Relaxed surfaces of GdIn6GaSe20 (P21)

Miller indices refer to the conventional cell with roughly a = 13.4 Å, b = 16.3 Å, c = 9.5 Å, beta = 125.4°. A slab's termination, or an adsorbate's site, needn't be the most stable one. Unless it was free, the lattice is the bulk crystal's, which may come from another functional.

A (20-1) slab (4 Ga, 4 Gd, 24 In and 80 Se atoms, net moment 28 μB), relaxed in r2SCAN:
112
Lattice="15.7232 0 0 0 16.2949 0 0 0 26.4361" pbc="T T F"
Se 7.81 15.86 7.602
Se 7.242 3.975 7.949
Se 11.25 8.298 7.941
Se 15.335 1.924 7.99
Se 15.359 14.027 7.986
Se 15.058 5.989 8.144
Se 11.215 4.051 8.226
Se 14.873 10.024 8.209
Se 7.416 11.693 8.171
Se 11.322 12.16 8.24
Se 11.442 16.284 8.177
Se 3.24 6.109 8.336
Se 7.261 7.955 8.302
Se 3.289 10.208 8.35
Se 3.741 14.34 8.334
Se 3.488 1.947 8.441
In 12.933 2.112 8.799
In 12.627 6.239 8.845
In 12.962 14.208 8.775
In 4.863 4.131 8.885
Ga 12.6 10.144 8.887
In 5.005 12.142 8.934
In 4.793 8.153 8.964
Gd 5.567 0.105 9.118
Se 7.895 2.322 9.545
Se 7.955 14.586 9.592
Se 0.185 0.45 9.792
Se 15.641 4.488 9.911
Se 0.115 12.614 9.868
Se 15.562 8.609 9.998
Se 7.802 6.478 10.152
Se 7.849 10.463 10.203
Gd 10.198 8.281 10.604
In 10.943 0.004 10.792
Ga 3.161 1.978 10.877
In 10.731 4.009 10.851
In 10.858 12.289 10.874
In 3.12 14.372 10.917
In 2.799 6.069 11.005
In 2.828 10.25 11.014
Se 12.258 10.114 11.333
Se 12.002 6.212 11.441
Se 12.495 14.256 11.438
Se 8.473 16.093 11.432
Se 12.437 2.057 11.456
Se 4.432 4.003 11.529
Se 0.89 1.872 11.576
Se 8.314 3.534 11.584
Se 4.352 8.124 11.576
Se 4.547 12.191 11.569
Se 0.692 14.126 11.635
Se 4.545 0.125 11.785
Se 0.397 5.903 11.792
Se 0.413 10.082 11.799
Se 8.478 12.122 11.806
Se 7.941 7.791 12.117
Se 14.65 15.939 14.319
Se 6.455 1.935 14.637
Se 14.113 3.975 14.63
Se 6.47 14.05 14.644
Se 2.322 8.272 14.651
Se 6.175 5.979 14.801
Se 2.32 4.043 14.867
Se 5.977 10.019 14.86
Se 14.276 11.682 14.852
Se 2.435 12.15 14.907
Se 2.515 16.272 14.86
Se 10.095 6.108 14.998
Se 14.117 7.946 15.004
Se 10.154 10.204 14.98
Se 10.588 14.359 14.995
Se 10.332 1.967 15.103
In 4.039 2.103 15.422
In 4.068 14.216 15.431
In 3.747 6.225 15.519
In 11.732 4.142 15.562
In 11.647 8.151 15.644
Ga 3.706 10.126 15.559
In 11.859 12.157 15.585
Gd 12.392 0.133 15.832
Se 14.741 2.315 16.233
Se 14.789 14.626 16.284
Se 7.028 0.461 16.438
Se 6.949 12.636 16.525
Se 6.752 4.467 16.568
Se 6.682 8.598 16.644
Se 14.636 6.439 16.844
Se 14.696 10.469 16.891
Gd 1.3 8.252 17.318
In 2.074 0.006 17.472
Ga 9.99 1.996 17.55
In 1.862 3.995 17.502
In 9.657 10.26 17.637
In 2.005 12.278 17.552
In 9.963 14.387 17.591
In 9.629 6.061 17.661
Se 3.379 10.095 17.995
Se 3.578 2.06 18.087
Se 3.126 6.193 18.102
Se 3.627 14.256 18.1
Se 15.329 16.102 18.134
Se 7.717 1.877 18.227
Se 11.268 4.013 18.196
Se 11.375 12.199 18.21
Se 15.175 3.545 18.265
Se 11.148 8.136 18.259
Se 7.532 14.136 18.292
Se 7.231 5.88 18.45
Se 7.255 10.072 18.446
Se 11.34 0.15 18.495
Se 15.349 12.123 18.487
Se 14.781 7.712 18.834

A (10-1) slab (4 Ga, 4 Gd, 24 In and 80 Se atoms, net moment 28 μB), relaxed in r2SCAN with the first 60 atoms held:
112
Lattice="11.0594 0 0 0 16.2949 0 0 0 34.2626" pbc="T T F"
Se 6.457 2.313 12.245
Se 6.484 14.645 12.27
Se 6.107 6.497 12.619
Se 6.134 10.461 12.644
Se 10.087 8.267 12.96
Se 9.908 4.039 13.145
Se 10.041 12.144 13.198
Se 10.081 16.271 13.238
Se 5.574 3.589 14.099
Se 5.785 16.103 14.088
Se 4.994 7.821 14.238
Se 5.639 12.098 14.323
In 10.693 6.212 14.507
Gd 7.692 8.28 14.508
Ga 10.679 10.132 14.492
In 10.945 2.092 14.614
In 11.013 14.216 14.605
In 7.952 4.001 14.97
In 8.089 12.27 15.038
In 8.147 16.274 15.056
Se 1.868 10.017 15.253
Se 2.293 1.946 15.42
Se 2.013 5.95 15.366
Se 2.359 14.086 15.383
Se 8.651 6.191 16.224
Se 8.973 10.121 16.272
Se 8.959 2.04 16.464
Se 9.057 14.232 16.476
Se 1.37 8.596 17.108
Se 1.693 0.449 17.199
Se 1.41 4.471 17.151
Se 1.653 12.618 17.155
Se 5.065 6.084 17.831
Se 5.163 10.187 17.843
Se 5.149 1.974 18.034
Se 5.471 14.339 18.082
Se 0.704 5.939 18.924
Se 0.77 10.093 18.886
Se 1.05 14.098 18.94
Se 1.195 1.869 19.053
In 6.033 4.123 19.268
In 5.976 8.126 19.25
In 6.17 12.148 19.336
In 3.109 6.069 19.702
In 3.177 10.239 19.692
Gd 6.43 0.133 19.799
Ga 3.443 1.984 19.815
In 3.429 14.36 19.8
Se 8.483 3.95 19.983
Se 9.129 15.969 20.068
Se 8.337 7.955 20.219
Se 8.548 11.736 20.208
Se 4.081 3.996 21.109
Se 4.041 8.123 21.069
Se 4.214 12.186 21.161
Se 4.036 0.119 21.347
Se 7.989 2.313 21.663
Se 8.015 14.645 21.687
Se 7.638 6.497 22.037
Se 7.665 10.461 22.061
Se 10.791 8.114 8.115
Se 0.039 0.051 8.269
Se 3.555 6.047 8.38
Se 3.62 10.162 8.435
Se 3.583 1.933 8.634
Se 3.976 14.29 8.686
Se 10.257 6.199 9.374
Se 10.321 10.035 9.39
Se 10.661 14.346 9.432
Se 10.73 1.862 9.722
In 4.491 4.078 9.828
In 4.423 8.085 9.821
In 4.63 12.099 9.936
In 1.578 5.984 10.226
In 1.64 10.171 10.279
Gd 4.885 0.098 10.374
Ga 1.919 1.927 10.45
In 1.94 14.298 10.397
Se 6.942 3.922 10.536
Se 7.586 15.976 10.653
Se 6.787 7.939 10.786
Se 7.016 11.719 10.787
Se 2.477 8.046 11.623
Se 2.551 3.978 11.695
Se 2.659 12.123 11.764
Se 2.523 0.062 11.96
Se 0.597 8.205 22.369
Se 0.416 4.02 22.577
Se 0.455 12.132 22.619
Se 0.569 16.2 22.68
Se 7.101 3.577 23.515
Se 7.317 16.087 23.512
Se 6.54 7.813 23.672
Se 7.155 12.06 23.769
Gd 9.249 8.248 23.91
Ga 1.144 10.102 23.856
In 1.386 2.032 24.034
In 1.182 6.169 23.973
In 1.451 14.137 24.077
In 9.484 3.984 24.368
Se 3.415 10.066 24.518
In 9.6 12.225 24.494
In 9.674 16.242 24.489
Se 3.83 13.831 24.881
Se 3.727 2.232 24.965
Se 3.513 6.013 24.986
Se 10.153 6.165 25.628
Se 10.534 10.079 25.669
Se 10.463 2.025 25.87
Se 10.542 14.203 25.931
Se 3.237 11.856 26.026
Se 3.072 4.093 26.257

A (100) slab (4 Ga, 4 Gd, 24 In and 80 Se atoms, net moment 28 μB), relaxed in r2SCAN:
112
Lattice="9.5412 0 0 0 16.2949 0 0 0 40.3574" pbc="T T F"
Se 8.163 7.69 7.37
Se 7.296 9.77 8
Se 6.965 4.205 8.332
Se 7.993 13.076 8.283
Se 6.375 6.453 8.467
Se 6.936 15.125 8.824
Gd 8.301 8.305 10.202
In 8.307 4.076 10.512
In 8.715 12.393 10.63
In 8.403 16.092 10.676
Se 0.255 2.011 11.091
Se 0.322 6.083 11.103
Se 0.532 10.246 11.214
Se 0.621 14.381 11.596
Se 6.865 8.114 12.663
Se 6.967 12.275 12.68
Se 6.903 4.242 12.772
Se 6.875 0.029 12.878
Ga 8.388 6.202 13.078
In 8.437 10.136 13.324
In 8.399 2.099 13.421
Se 3.388 6.249 13.595
In 8.434 14.268 13.642
Se 3.34 10.492 13.68
Se 3.446 2.118 13.901
Se 3.512 14.419 14.207
Se 1.702 7.706 14.472
Se 1.777 3.648 14.673
Se 1.682 11.862 14.749
Se 1.778 15.858 14.999
Se 9.473 6.274 15.187
Se 0.07 2.268 15.644
Se 0.05 10.31 15.576
In 4.536 6.069 15.858
In 4.547 10.273 15.888
Se 0.081 14.424 15.892
In 4.632 1.924 16.142
Ga 4.666 14.305 16.273
Se 6.042 8.183 16.495
Se 6.256 16.186 16.59
Se 6.118 4.099 16.661
Se 6.09 12.323 16.667
Se 3.02 6.128 18.104
Se 3.022 10.205 18.118
Se 3.195 14.279 18.255
Se 3.245 2.005 18.421
Se 9.005 8.375 18.582
In 4.575 8.152 18.716
In 4.644 4.172 18.888
In 4.6 12.147 18.897
Se 9.141 4.142 19.177
Gd 5.055 16.219 19.165
Se 8.989 12.693 19.26
Se 8.987 0.16 19.451
Se 7.595 9.723 19.929
Se 7.602 5.804 19.957
Se 7.272 1.576 20.429
Se 7.265 13.952 20.4
Se 5.88 8.308 20.906
Se 5.877 4.545 21.098
Gd 0.271 8.072 21.193
Se 5.726 12.289 21.181
In 0.726 3.999 21.461
In 0.682 12.32 21.47
In 0.75 0.005 21.642
Se 5.862 0.228 21.775
Se 2.08 10.152 21.936
Se 2.13 6.132 22.103
Se 2.303 2.058 22.239
Se 2.306 14.275 22.254
Se 8.777 4.175 23.691
Se 8.749 12.246 23.697
Se 8.611 8.039 23.767
Se 8.825 0.035 23.862
Ga 0.659 6.157 24.084
In 0.693 10.071 24.216
In 0.779 2.125 24.47
Se 5.245 6.276 24.465
In 0.79 14.216 24.5
Se 5.255 10.416 24.714
Se 5.276 2.163 24.781
Se 5.393 14.421 25.171
Se 3.548 7.711 25.359
Se 3.643 3.714 25.609
Se 3.548 11.795 25.684
Se 3.624 15.854 25.885
Se 1.814 6.272 26.15
Se 1.879 10.266 26.457
Se 1.985 2.344 26.677
In 6.432 6.121 26.716
Se 1.937 14.397 26.762
In 6.468 10.247 26.937
In 6.429 1.989 27.033
Ga 6.479 14.35 27.279
Se 7.991 8.177 27.48
Se 7.964 12.39 27.586
Se 7.899 4.128 27.678
Se 8.001 16.261 27.694
Se 4.705 6.233 28.762
Se 4.794 2.099 29.143
Se 5.07 10.159 29.266
Se 5.003 14.23 29.255
In 6.152 4.246 29.728
In 6.463 7.944 29.681
In 6.56 12.224 29.846
Gd 6.565 0.157 30.156
Se 7.931 6.978 31.534
Se 8.491 14.601 31.89
Se 7.902 12.353 32.025
Se 6.874 4.929 32.074
Se 7.571 1.623 32.358
Se 6.704 15.837 32.988

A (001) slab (4 Ga, 4 Gd, 24 In and 80 Se atoms, net moment 28 μB), relaxed in r2SCAN with the first 50 atoms held:
112
Lattice="13.3967 0 0 0 16.2949 0 0 0 31.0435" pbc="T T F"
Se 6.898 3.996 12.323
In 2.845 6.212 12.276
In 9.552 8.126 12.334
Ga 2.846 10.132 12.256
Se 0.236 2.04 12.449
In 9.58 4.123 12.387
Se 6.699 0.119 12.461
In 2.949 2.092 12.53
In 9.63 12.148 12.531
Se 6.956 12.186 12.454
Se 0.298 14.232 12.527
In 3.004 14.216 12.571
Gd 9.49 0.133 13.043
Se 3.909 10.017 14.377
Se 10.82 3.95 14.617
Se 3.934 5.95 14.56
Se 10.551 7.955 14.682
Se 4.094 1.946 14.795
Se 10.709 11.736 14.823
Se 4.168 14.086 14.815
Se 11.22 15.969 15.132
Se 2.252 8.596 15.347
Se 2.25 4.471 15.406
Se 9.288 2.313 15.464
Se 8.776 6.497 15.484
Se 8.778 10.461 15.52
Se 9.29 14.645 15.501
Se 2.417 0.449 15.638
Se 2.42 12.618 15.579
Se 6.846 7.821 15.853
Se 7.357 3.589 16.162
Se 0.501 5.939 16.17
Se 0.575 10.093 16.19
Se 7.515 16.103 16.303
Se 7.246 12.098 16.368
Se 0.736 14.098 16.425
Se 0.76 1.869 16.607
Gd 8.576 8.28 17.942
In 1.665 6.069 18.414
In 8.436 4.001 18.454
Se 11.11 4.039 18.531
Se 4.371 6.084 18.458
Se 11.367 8.267 18.524
In 1.72 10.239 18.455
Se 4.433 10.187 18.536
In 8.486 12.27 18.598
Ga 1.823 1.984 18.729
Se 11.167 12.144 18.662
In 1.824 14.36 18.708
In 8.513 16.274 18.651
Se 13.388 6.819 7.839
Se 0.8 1.614 7.904
Se 0.33 10.199 7.895
Se 7.619 0.103 8.116
Se 13.042 3.631 8.315
Se 11.929 8.584 8.3
Se 6.987 9.041 8.384
Se 13.124 12.41 8.446
Se 6.017 6.915 8.564
Se 6.391 14.447 8.598
Se 12.828 16.124 8.642
Se 6.338 1.931 8.844
Gd 0.594 8.176 10.265
In 0.592 3.98 10.658
In 7.207 6.09 10.672
Se 9.921 6.097 10.679
Se 3.41 8.289 10.736
Se 3.276 4.048 10.762
In 7.19 10.069 10.763
Se 9.948 10.211 10.799
In 0.677 12.298 10.814
Se 9.827 1.981 10.901
Se 3.361 12.143 10.911
In 7.368 14.349 10.934
In 0.616 16.259 10.877
Se 3.268 16.271 10.913
Ga 7.367 1.968 10.965
Se 10.026 14.342 11.165
Se 0.184 6.103 12.165
Se 0.354 10.189 12.305
Se 6.906 8.056 12.437
Se 4.502 14.265 18.663
Se 11.179 16.233 18.683
Se 4.318 2.175 18.828
Se 8.038 6.183 19.789
Se 1.221 3.985 20.035
Ga 10.711 10.122 20.024
In 10.711 6.197 20.063
Se 1.391 8.131 20.08
In 4.049 8.103 20.135
Se 8.231 10.125 20.082
Se 8.106 2.047 20.228
Se 1.45 12.203 20.22
In 4.127 12.177 20.217
Se 1.344 0.119 20.282
In 10.824 2.037 20.265
In 3.888 4.321 20.331
Se 8.133 14.247 20.29
In 10.846 14.199 20.351
Gd 4.182 16.269 20.589
Se 5.322 7.418 22.234
Se 11.695 10.1 22.175
Se 12.047 1.546 22.433
Se 11.294 6.683 22.516
Se 5.146 12.403 22.535
Se 4.167 5.408 22.639
Se 11.876 13.913 22.634
Se 10.542 11.991 22.957
Se 3.932 14.407 22.985
Se 5.418 16.213 23.042
Se 12.683 5.023 23.378
Se 11.3 3.219 23.893
